Relaxed point defects in Cd4Sn4O11 (P1)

Each is one defect in a periodic cell, named by the atoms that it adds and removes. Nearby atoms may have rearranged, and its site needn't be the most stable one. Unless it was free, the lattice is the bulk crystal's, which may come from another functional.

One O vacancy (Cd16O43Sn16), relaxed in r2SCAN:
75
Lattice="-5.4047 5.4044 -7.9406 0.1929 11.0424 0.0779 0.3243 10.6648 -15.8815" pbc="T T T"
Sn -5.03 19.157 -21.837
Sn -4.917 24.696 -21.794
O -4.014 15.347 -21.522
O -3.332 18.045 -21.283
O -3.88 20.803 -21.295
O -3.256 23.551 -21.183
Cd -4.98 16.616 -19.865
Cd -4.865 22.172 -19.795
Cd -2.342 19.323 -19.72
O -3.89 15.069 -18.566
Sn -2.262 16.592 -18.003
Sn -5.039 19.378 -17.978
Sn -2.105 22.148 -17.94
O -1.411 14.695 -17.521
O -1.397 20.188 -17.526
O -4.567 14.089 -15.952
O -2.959 11.369 -15.907
Cd -5.147 10.805 -15.826
Cd -2.391 13.61 -15.804
Cd -5.058 16.405 -15.788
O -2.855 16.903 -15.845
Cd -2.333 19.118 -15.776
O -4.486 19.618 -15.8
O -0.723 12.151 -14.518
O -1.187 14.94 -14.52
O -0.576 17.657 -14.373
O -1.143 20.41 -14.442
Sn -2.385 11.045 -13.945
Sn -5.176 13.831 -13.905
Sn -2.276 16.566 -13.896
Sn -5.074 19.364 -13.828
O -4.158 10.011 -13.512
O -4.047 15.502 -13.542
O -3.477 12.74 -13.377
O -3.392 18.228 -13.259
O -1.741 10.663 -12.049
O -0.365 13.386 -12.036
O -1.62 16.17 -12.011
Cd -5.033 16.789 -11.958
Cd -5.115 11.285 -11.909
O -0.163 19.021 -11.884
Cd -2.585 8.524 -11.849
Cd -2.504 14.021 -11.798
O -4.068 9.752 -10.561
O -4.01 15.308 -10.55
Sn -2.396 11.311 -10.066
Sn 0.129 8.398 -9.953
Sn -2.323 16.768 -10.033
O -1.544 9.42 -9.561
O -0.395 12.074 -9.631
O -1.444 14.91 -9.557
O -0.213 17.505 -9.647
O -3.094 6.046 -7.968
O -4.71 8.74 -7.98
O -4.626 14.262 -7.969
Cd -2.535 8.272 -7.914
O -3.025 11.557 -7.872
Cd -2.399 13.766 -7.915
Cd -5.275 5.502 -7.845
Cd -5.216 11.031 -7.829
O -0.841 6.791 -6.53
O -1.41 9.539 -6.51
O -0.742 12.29 -6.376
O -1.368 15.02 -6.415
Sn -2.537 5.72 -6.009
Sn -2.454 11.215 -5.926
O -1.876 5.353 -4.119
Cd -2.704 3.237 -4.017
O -0.396 8.125 -3.985
O -1.791 10.804 -4.044
O -0.307 13.64 -3.911
Sn -0.031 3.047 -1.989
Sn 0.046 8.57 -1.966
O -0.689 1.149 -1.697
O -0.526 6.666 -1.688
